Relaxed structures from a DFT study of acetylacetone (enol) adsorbed on fluorinated bixbyite In2O3(111), with 3.4 bridging F per nm²

They can include metastable forms and reference structures, such as a clean host or a free molecule. Learned potentials proposed many of the starting structures, and made any amorphous part.

A slab (C5F12H8In48O68), relaxed in r2SCAN+rVV10 with the first 43 atoms held:
141
Lattice="14.3236 0 0 -7.1618 12.4046 0 0 0 30" pbc="T T F"
F 4.151 0.143 5.001
F 12.12 3.526 5
F 5.206 8.733 5
F -0.077 6.39 5.285
F 1.662 9.144 5.285
F -1.592 9.274 5.285
O 3.451 6.006 5.653
O -3.689 6.41 5.653
O 0.231 12.391 5.653
O 8.844 3.03 5.839
O 5.36 3.228 5.839
O 7.274 6.145 5.839
O 10.521 0.148 5.889
O 2.026 3.216 5.889
O 8.93 9.039 5.889
In -1.907 5.341 6.19
In 3.485 8.084 6.189
In -1.586 11.382 6.19
In 3.672 1.929 6.34
In 7.034 1.99 6.258
In 10.812 2.217 6.339
In 9.079 5.097 6.258
In 5.365 5.315 6.258
In 6.994 8.256 6.339
In -0.003 8.269 6.433
In 1.715 5.209 6.535
In -3.512 8.311 6.535
In 1.789 11.287 6.535
In 0.351 2.24 6.654
In -5.401 10.977 6.654
In 5.042 11.591 6.654
O 1.878 0.639 6.799
O 12.827 1.309 6.797
O 6.772 10.455 6.797
O -0.246 4.362 7.107
O 3.502 10.012 7.106
O -3.265 10.432 7.107
O 5.278 0.785 7.202
O 11.001 4.179 7.202
O 5.2 7.438 7.201
O -1.668 7.31 7.318
O 1.661 7.307 7.317
O -0.001 10.191 7.318
O 7.316 2.276 8.316
O 5.469 4.961 8.334
O 8.724 5.236 8.333
O 10.547 1.839 8.528
O 3.481 2.351 8.535
O 7.453 8.223 8.56
O 1.939 4.875 8.707
O -3.917 8.288 8.725
O 1.969 11.642 8.704
O 0.291 2.021 8.83
O -5.562 11.133 8.838
O 5.242 11.645 8.835
In 2.059 0.868 9.149
In 12.536 1.347 9.141
In 6.866 10.195 9.145
In 5.409 1.313 9.198
In 10.485 4.021 9.187
In 5.583 7.07 9.208
In -0.002 4.14 9.308
In -3.572 10.331 9.337
In 3.544 10.317 9.331
In 8.742 1.202 9.446
In 7.175 4.152 9.365
In 3.833 4.229 9.461
In 1.794 6.92 9.476
In 8.908 7 9.52
In -2.054 7.412 9.472
In 0.265 10.496 9.47
O -0.31 6.238 9.777
O 1.889 9.007 9.813
O -1.611 9.529 9.808
O -1.932 3.387 9.932
O 5.173 9.043 9.924
O -3.265 12.381 9.924
O 6.873 0.094 10.082
O 10.834 5.905 10.077
O 3.793 6.413 10.121
O 5.61 3.064 10.377
O 8.887 3.333 10.383
O 7.051 6.067 10.399
O 12.643 0.944 11.28
O 1.657 0.979 11.289
O 7.135 10.496 11.294
O 9.124 0.852 11.453
O 0.263 3.921 11.504
O 3.346 4.074 11.466
O -3.88 10.214 11.543
O 3.589 10.636 11.55
O 9.142 7.478 11.606
O 0.374 10.311 11.68
O 1.508 6.91 11.753
O -1.922 7.576 11.788
In -0.342 6.032 11.968
In -1.695 9.665 12.041
In -1.681 3.018 12.091
In 2.006 9.046 12.067
In 5.302 9.376 12.082
In -3.656 12.35 12.084
In 14.311 0.015 12.158
In 10.686 6.153 12.198
In 7.305 0.036 12.272
In 3.511 6.044 12.311
In 10.832 0.166 12.43
In 1.904 2.924 12.43
In 8.674 9.368 12.415
In 8.963 2.916 12.453
In 5.237 3.163 12.455
In 7.294 6.272 12.486
O -1.772 11.66 12.741
O -1.982 5.002 12.771
O 3.755 8.107 12.778
O 7.05 2.121 12.882
O 8.975 5.012 12.883
O 5.48 5.229 12.884
O 6.879 8.293 12.939
O 3.664 1.84 13.015
O 10.901 2.238 13.009
F 0.028 1.897 13.324
F -5.587 11.488 13.328
F 5.485 11.536 13.338
F 2.181 4.74 13.645
F 1.927 11.951 13.656
O 0.555 8.785 13.845
F -4.554 8.774 14.12
H -3.239 9.005 14.261
O -2.187 9.11 14.284
C 0.669 9.335 14.971
H 2.744 8.84 15.099
C -1.769 9.778 15.357
H 2.335 10.544 15.401
H -3.329 11.186 15.548
C 2.026 9.508 15.575
C -0.448 9.854 15.695
C -2.839 10.423 16.162
H -3.609 9.696 16.428
H -0.22 10.386 16.608
H 2.005 9.341 16.652
H -2.441 10.888 17.06

A slab (C5F12H8In48O68), relaxed in r2SCAN+rVV10 with the first 43 atoms held:
141
Lattice="14.3236 0 0 -7.1618 12.4046 0 0 0 30" pbc="T T F"
F 4.151 0.143 5.001
F 12.12 3.526 5
F 5.206 8.733 5
F -0.077 6.39 5.285
F 1.662 9.144 5.285
F -1.592 9.274 5.285
O 3.451 6.006 5.653
O -3.689 6.41 5.653
O 0.231 12.391 5.653
O 8.844 3.03 5.839
O 5.36 3.228 5.839
O 7.274 6.145 5.839
O 10.521 0.148 5.889
O 2.026 3.216 5.889
O 8.93 9.039 5.889
In -1.907 5.341 6.19
In 3.485 8.084 6.189
In -1.586 11.382 6.19
In 3.672 1.929 6.34
In 7.034 1.99 6.258
In 10.812 2.217 6.339
In 9.079 5.097 6.258
In 5.365 5.315 6.258
In 6.994 8.256 6.339
In -0.003 8.269 6.433
In 1.715 5.209 6.535
In -3.512 8.311 6.535
In 1.789 11.287 6.535
In 0.351 2.24 6.654
In -5.401 10.977 6.654
In 5.042 11.591 6.654
O 1.878 0.639 6.799
O 12.827 1.309 6.797
O 6.772 10.455 6.797
O -0.246 4.362 7.107
O 3.502 10.012 7.106
O -3.265 10.432 7.107
O 5.278 0.785 7.202
O 11.001 4.179 7.202
O 5.2 7.438 7.201
O -1.668 7.31 7.318
O 1.661 7.307 7.317
O -0.001 10.191 7.318
O 7.332 2.228 8.333
O 5.471 4.928 8.318
O 8.722 5.182 8.335
O 3.48 2.352 8.53
O 7.452 8.212 8.536
O 10.552 1.833 8.56
O 1.935 4.879 8.703
O -3.913 8.282 8.708
O 1.97 11.648 8.726
O 0.3 2.039 8.832
O -5.561 11.14 8.828
O 5.254 11.65 8.838
In 2.058 0.873 9.14
In 12.556 1.356 9.139
In 5.395 1.316 9.184
In 10.489 4.026 9.207
In 5.589 7.064 9.202
In 6.878 10.184 9.15
In -0.001 4.175 9.327
In -3.582 10.333 9.305
In 3.564 10.325 9.345
In 7.167 4.112 9.364
In 8.768 1.184 9.522
In 3.828 4.235 9.451
In 1.796 6.928 9.472
In 8.902 6.968 9.46
In -2.066 7.386 9.478
In 0.28 10.467 9.468
O -0.31 6.262 9.815
O 1.888 9.034 9.818
O -1.612 9.548 9.777
O -1.919 3.399 9.915
O 5.188 9.041 9.935
O -3.264 12.382 9.931
O 6.852 0.064 10.065
O 10.816 5.908 10.116
O 3.806 6.403 10.089
O 5.608 3.036 10.389
O 8.886 3.256 10.4
O 7.012 6.012 10.376
O 1.66 0.988 11.278
O 12.687 0.973 11.285
O 7.186 10.475 11.282
O 0.256 3.971 11.537
O 3.339 4.075 11.456
O 9.022 7.466 11.47
O -3.903 10.216 11.5
O 3.605 10.66 11.549
O 9.055 0.738 11.621
O 1.579 6.923 11.67
O -1.938 7.637 11.771
O 0.34 10.277 11.788
In -1.786 9.686 11.963
In 0.025 -0.001 12.148
In -1.687 3.115 12.072
In -0.311 6.122 12.072
In 2.028 9.039 12.072
In 5.343 9.402 12.104
In -3.717 12.356 12.09
In 7.121 0.081 12.173
In 3.52 6.064 12.29
In 10.639 6.325 12.292
In 10.949 0.21 12.407
In 1.887 2.947 12.443
In 8.73 9.295 12.421
In 8.942 2.947 12.486
In 5.197 3.19 12.456
In 7.275 6.286 12.454
O -2.016 5.088 12.761
O 3.79 8.124 12.753
O -1.85 11.623 12.777
O 7.008 2.123 12.899
O 10.902 2.305 12.92
O 8.947 5.041 12.883
O 5.465 5.245 12.882
O 3.648 1.845 13.016
O 6.915 8.307 13.001
F 0.075 1.885 13.325
F -5.525 11.434 13.32
F 5.604 11.479 13.301
F 2.19 4.766 13.636
F -4.157 8.166 13.658
O 0.168 7.567 13.8
F 2.892 11.986 14.191
H 2.234 10.825 14.321
O 1.626 9.961 14.352
C -0.547 7.95 14.761
H -1.556 6.063 14.907
H -2.588 7.499 15.112
C 0.57 10.177 15.12
H 0.468 12.316 15.083
C -1.606 7.064 15.332
C -0.42 9.252 15.328
C 0.52 11.499 15.811
H -1.178 9.531 16.047
H -1.513 7.022 16.419
H 1.438 11.665 16.377
H -0.343 11.566 16.467

A slab (C5F12H8In48O68), relaxed in r2SCAN+rVV10 with the first 43 atoms held:
141
Lattice="14.3236 0 0 -7.1618 12.4046 0 0 0 30" pbc="T T F"
F 4.151 0.143 5.001
F 12.12 3.526 5
F 5.206 8.733 5
F -0.077 6.39 5.285
F 1.662 9.144 5.285
F -1.592 9.274 5.285
O 3.451 6.006 5.653
O -3.689 6.41 5.653
O 0.231 12.391 5.653
O 8.844 3.03 5.839
O 5.36 3.228 5.839
O 7.274 6.145 5.839
O 10.521 0.148 5.889
O 2.026 3.216 5.889
O 8.93 9.039 5.889
In -1.907 5.341 6.19
In 3.485 8.084 6.189
In -1.586 11.382 6.19
In 3.672 1.929 6.34
In 7.034 1.99 6.258
In 10.812 2.217 6.339
In 9.079 5.097 6.258
In 5.365 5.315 6.258
In 6.994 8.256 6.339
In -0.003 8.269 6.433
In 1.715 5.209 6.535
In -3.512 8.311 6.535
In 1.789 11.287 6.535
In 0.351 2.24 6.654
In -5.401 10.977 6.654
In 5.042 11.591 6.654
O 1.878 0.639 6.799
O 12.827 1.309 6.797
O 6.772 10.455 6.797
O -0.246 4.362 7.107
O 3.502 10.012 7.106
O -3.265 10.432 7.107
O 5.278 0.785 7.202
O 11.001 4.179 7.202
O 5.2 7.438 7.201
O -1.668 7.31 7.318
O 1.661 7.307 7.317
O -0.001 10.191 7.318
O 7.308 2.264 8.319
O 5.45 4.946 8.327
O 8.722 5.215 8.327
O 10.55 1.84 8.527
O 3.475 2.342 8.536
O 7.444 8.22 8.541
O 1.945 4.879 8.711
O -3.907 8.279 8.707
O 1.967 11.645 8.706
O 0.291 2.028 8.838
O -5.566 11.134 8.828
O 5.25 11.638 8.839
In 2.053 0.865 9.142
In 12.536 1.352 9.15
In 6.876 10.184 9.137
In 5.402 1.303 9.199
In 10.494 4.053 9.206
In 5.583 7.061 9.204
In -0.009 4.165 9.339
In -3.586 10.323 9.3
In 3.559 10.326 9.315
In 8.75 1.212 9.446
In 7.162 4.139 9.361
In 3.826 4.215 9.47
In 1.794 6.915 9.488
In 8.913 6.983 9.47
In -2.035 7.38 9.493
In 0.25 10.508 9.458
O -0.285 6.251 9.847
O 1.894 9.03 9.799
O -1.623 9.529 9.769
O -1.94 3.382 9.928
O -3.27 12.368 9.919
O 5.174 9.033 9.962
O 6.864 0.086 10.094
O 10.838 5.932 10.13
O 3.815 6.409 10.155
O 5.593 3.053 10.376
O 8.883 3.328 10.377
O 7.02 6.037 10.371
O 1.652 0.936 11.29
O 12.629 0.93 11.294
O 7.184 10.485 11.278
O 9.118 0.838 11.444
O 0.236 3.917 11.513
O 3.306 4.028 11.479
O 9.037 7.472 11.485
O -3.898 10.214 11.507
O 3.607 10.615 11.553
O 1.619 6.933 11.712
O 0.312 10.296 11.707
O -1.842 7.631 11.837
In 2.004 9.122 11.988
In -1.78 9.695 11.957
In -1.713 3.077 12.094
In 5.41 9.471 12.082
In -3.661 12.333 12.084
In -0.259 6.056 12.156
In 7.148 12.398 12.157
In 7.299 0.034 12.28
In 3.521 5.948 12.302
In -3.643 6.342 12.32
In 10.823 0.184 12.421
In 1.857 2.842 12.427
In 7.302 6.271 12.444
In 8.965 2.96 12.454
In 5.238 3.127 12.456
In 8.754 9.291 12.452
O -2.012 5.058 12.759
O 5.494 5.203 12.843
O -1.791 11.624 12.766
O 7.061 2.113 12.874
O 8.979 5.05 12.881
O 3.854 8.144 12.907
O 3.674 1.804 12.993
O 10.889 2.249 13.001
O 6.907 8.307 12.997
F 0.01 1.825 13.329
F -5.591 11.384 13.336
F 5.495 11.458 13.33
F 1.936 11.952 13.647
F 1.913 4.48 13.692
F -4.121 8.168 13.655
O 0.483 6.928 14.211
C 3.276 8.03 14.258
C 1.958 8.786 14.311
H 2.103 6.428 14.444
O 3.082 6.629 14.417
C 0.691 8.17 14.429
H -1.411 8.602 14.422
H -0.362 10.069 14.601
H 2.03 9.802 14.689
C -0.485 9.012 14.839
H 5.224 7.967 15.133
H 4.484 9.583 15.12
C 4.292 8.517 15.264
H -0.591 8.932 15.925
H 3.914 8.366 16.275

A slab (C5F12H8In48O68), relaxed in r2SCAN+rVV10 with the first 43 atoms held:
141
Lattice="14.3236 0 0 -7.1618 12.4046 0 0 0 30" pbc="T T F"
F 4.151 0.143 5.001
F 12.12 3.526 5
F 5.206 8.733 5
F -0.077 6.39 5.285
F 1.662 9.144 5.285
F -1.592 9.274 5.285
O 3.451 6.006 5.653
O -3.689 6.41 5.653
O 0.231 12.391 5.653
O 8.844 3.03 5.839
O 5.36 3.228 5.839
O 7.274 6.145 5.839
O 10.521 0.148 5.889
O 2.026 3.216 5.889
O 8.93 9.039 5.889
In -1.907 5.341 6.19
In 3.485 8.084 6.189
In -1.586 11.382 6.19
In 3.672 1.929 6.34
In 7.034 1.99 6.258
In 10.812 2.217 6.339
In 9.079 5.097 6.258
In 5.365 5.315 6.258
In 6.994 8.256 6.339
In -0.003 8.269 6.433
In 1.715 5.209 6.535
In -3.512 8.311 6.535
In 1.789 11.287 6.535
In 0.351 2.24 6.654
In -5.401 10.977 6.654
In 5.042 11.591 6.654
O 1.878 0.639 6.799
O 12.827 1.309 6.797
O 6.772 10.455 6.797
O -0.246 4.362 7.107
O 3.502 10.012 7.106
O -3.265 10.432 7.107
O 5.278 0.785 7.202
O 11.001 4.179 7.202
O 5.2 7.438 7.201
O -1.668 7.31 7.318
O 1.661 7.307 7.317
O -0.001 10.191 7.318
O 7.314 2.274 8.313
O 5.444 4.955 8.327
O 8.706 5.214 8.321
O 10.557 1.844 8.532
O 3.473 2.335 8.523
O 7.437 8.217 8.535
O 1.939 4.884 8.705
O -3.915 8.292 8.705
O 1.976 11.636 8.711
O 0.295 2.021 8.84
O -5.551 11.129 8.832
O 5.242 11.639 8.846
In 2.059 0.857 9.147
In 6.883 10.19 9.125
In 5.411 1.302 9.197
In 12.538 1.347 9.158
In 10.493 4.043 9.203
In 5.562 7.063 9.206
In 0.007 4.146 9.325
In -3.558 10.325 9.333
In 3.545 10.313 9.341
In 8.751 1.21 9.443
In 7.16 4.14 9.365
In 3.822 4.206 9.434
In 1.789 6.939 9.477
In 8.901 6.983 9.454
In -2.062 7.403 9.478
In 0.26 10.509 9.477
O -0.27 6.253 9.803
O -1.603 9.541 9.807
O -1.921 3.391 9.936
O 1.9 9.01 9.855
O 5.181 9.041 9.939
O -3.265 12.376 9.924
O 6.883 0.11 10.084
O 10.818 5.918 10.102
O 3.764 6.416 10.15
O 5.594 3.054 10.372
O 8.883 3.332 10.375
O 6.986 6.036 10.378
O 12.651 0.945 11.308
O 1.67 0.956 11.299
O 7.197 10.499 11.265
O 9.148 0.852 11.438
O 3.297 4.003 11.416
O 0.254 3.944 11.542
O 9.008 7.48 11.46
O -3.859 10.213 11.553
O 3.611 10.588 11.609
O -1.931 7.587 11.709
O 0.382 10.358 11.679
O 1.521 6.979 11.885
In -0.367 6.078 11.995
In 5.43 9.473 12.048
In -1.707 3.074 12.101
In 1.967 9.114 12.127
In -1.705 9.658 12.069
In -3.637 12.347 12.086
In 0.011 0.004 12.166
In 7.324 0.055 12.282
In 3.467 5.923 12.274
In 10.64 6.335 12.293
In 10.835 0.18 12.44
In 1.882 2.883 12.445
In 7.267 6.288 12.448
In 8.766 9.298 12.441
In 8.975 2.963 12.45
In 5.241 3.135 12.452
O -1.765 11.676 12.741
O -2.023 5.061 12.767
O 3.956 7.997 12.752
O 7.069 2.136 12.87
O 8.948 5.058 12.871
O 5.444 5.212 12.86
O 3.665 1.834 13.027
O 10.9 2.26 13.011
O 6.916 8.331 13.002
F 0.064 1.869 13.346
F -5.589 11.393 13.347
F 5.527 11.491 13.335
F 2.236 4.7 13.657
F -4.162 8.106 13.658
H 3.76 8.202 13.687
F 1.959 12.046 13.678
O -0.569 8.934 13.818
O 2.259 9.135 14.262
C -0.634 9.482 14.969
H -2.281 10.79 15.003
H -2.718 9.091 15.219
C 1.83 9.649 15.357
C -1.986 9.854 15.493
C 0.498 9.786 15.738
H 3.429 10.95 15.803
C 2.908 10.119 16.285
H 3.638 9.32 16.435
H -1.986 10.018 16.568
H 0.32 10.23 16.707
H 2.525 10.45 17.248
